Relaxed structures from a DFT study of the reaction Ge-H* + Sn(NMe2)4 → Ge-Sn(NMe2)3* + HNMe2 (ligand exchange on a hydrogen-ended surface) on Ge(100)-(2×1), with one H on each dimer atom

They can include metastable forms and reference structures, such as a clean host or a free molecule. Learned potentials proposed many of the starting structures, and made any amorphous part.

A slab (C6Ge56H41N3Sn), relaxed in r2SCAN+rVV10 with the first 32 atoms held:
107
Lattice="11.3135 0 0 0 11.3135 0 0 0 30" pbc="T T F"
H 3.677 0.849 6.007
H 9.331 0.846 6
H 4.808 1.98 6.007
H 10.467 1.982 6
H 0.846 3.674 6
H 6.505 3.677 6.007
H 1.982 4.811 6
H 7.637 4.808 6.007
H 3.674 6.503 6
H 9.334 6.505 6.007
H 4.811 7.639 6
H 10.465 7.637 6.007
H 0.849 9.334 6.007
H 6.503 9.331 6
H 1.98 10.465 6.007
H 7.639 10.467 6
Ge 2.828 0 6.937
Ge 8.485 0 6.937
Ge 0 2.828 6.937
Ge 5.657 2.828 6.937
Ge 2.828 5.657 6.937
Ge 8.485 5.657 6.937
Ge 0 8.485 6.937
Ge 5.657 8.485 6.937
Ge 1.414 1.414 8.352
Ge 7.071 1.414 8.352
Ge 4.243 4.243 8.352
Ge 9.899 4.243 8.352
Ge 1.414 7.071 8.352
Ge 7.071 7.071 8.352
Ge 4.243 9.899 8.352
Ge 9.899 9.899 8.352
Ge 11.291 0.023 9.757
Ge 2.807 2.849 9.758
Ge 8.507 2.806 9.757
Ge 0.022 5.635 9.757
Ge 5.635 5.679 9.758
Ge 2.851 8.463 9.757
Ge 8.461 8.508 9.758
Ge 5.679 11.291 9.758
Ge 4.244 1.413 11.086
Ge 7.069 4.239 11.082
Ge 9.897 7.071 11.081
Ge 1.417 9.903 11.081
Ge 9.899 1.415 11.254
Ge 1.415 4.243 11.253
Ge 4.243 7.072 11.253
Ge 7.069 9.899 11.256
Ge 2.83 0 12.448
Ge 5.657 2.827 12.449
Ge 8.486 5.652 12.44
Ge 0.001 8.486 12.437
Ge 8.481 0.003 12.714
Ge 0.001 2.829 12.711
Ge 2.831 5.656 12.711
Ge 5.653 8.486 12.717
Ge 1.495 1.332 14.002
Ge 6.989 1.497 14.011
Ge 4.328 4.163 14.005
Ge 9.817 4.324 13.999
Ge 7.15 6.98 13.996
Ge 1.332 7.157 13.992
Ge 9.986 9.823 13.993
Ge 4.156 9.981 14.012
Ge 10.777 6.198 15.245
Ge 5.119 0.538 15.264
Ge 3.355 2.303 15.26
Ge 7.956 3.364 15.263
Ge 6.191 5.122 15.271
Ge 9 7.973 15.267
Ge 2.283 9.018 15.258
Ge 0.53 10.784 15.262
H 5.792 8.373 16.357
H 8.773 11.191 16.524
H 5.489 0.168 16.711
H 2.977 2.679 16.704
H 8.336 3.006 16.709
H 5.842 5.481 16.722
H 11.165 5.826 16.686
H 2.621 8.642 16.709
H 0.169 11.138 16.712
H 4.661 7.511 17.407
C 5.47 8.257 17.398
C 8.689 0.121 17.589
H 5.026 9.216 17.715
H 7.668 0.501 17.764
H 9.379 0.953 17.79
Sn 8.476 8.416 17.795
N 6.564 7.828 18.235
N 9.027 10.293 18.41
H 9.847 5.252 18.553
H 0.261 7.02 18.78
H 8.158 5.662 18.916
N 9.486 7.273 19.139
C 9.194 5.855 19.204
H 11.068 8.639 19.305
C 10.874 7.572 19.427
C 6.172 7.716 19.626
H 5.411 6.931 19.742
C 8.848 10.581 19.823
H 5.741 8.649 20.025
H 9.534 0.069 20.131
H 7.826 10.916 20.067
H 9.332 5.486 20.23
H 7.031 7.448 20.245
H 9.07 9.699 20.426
H 11.11 7.302 20.466
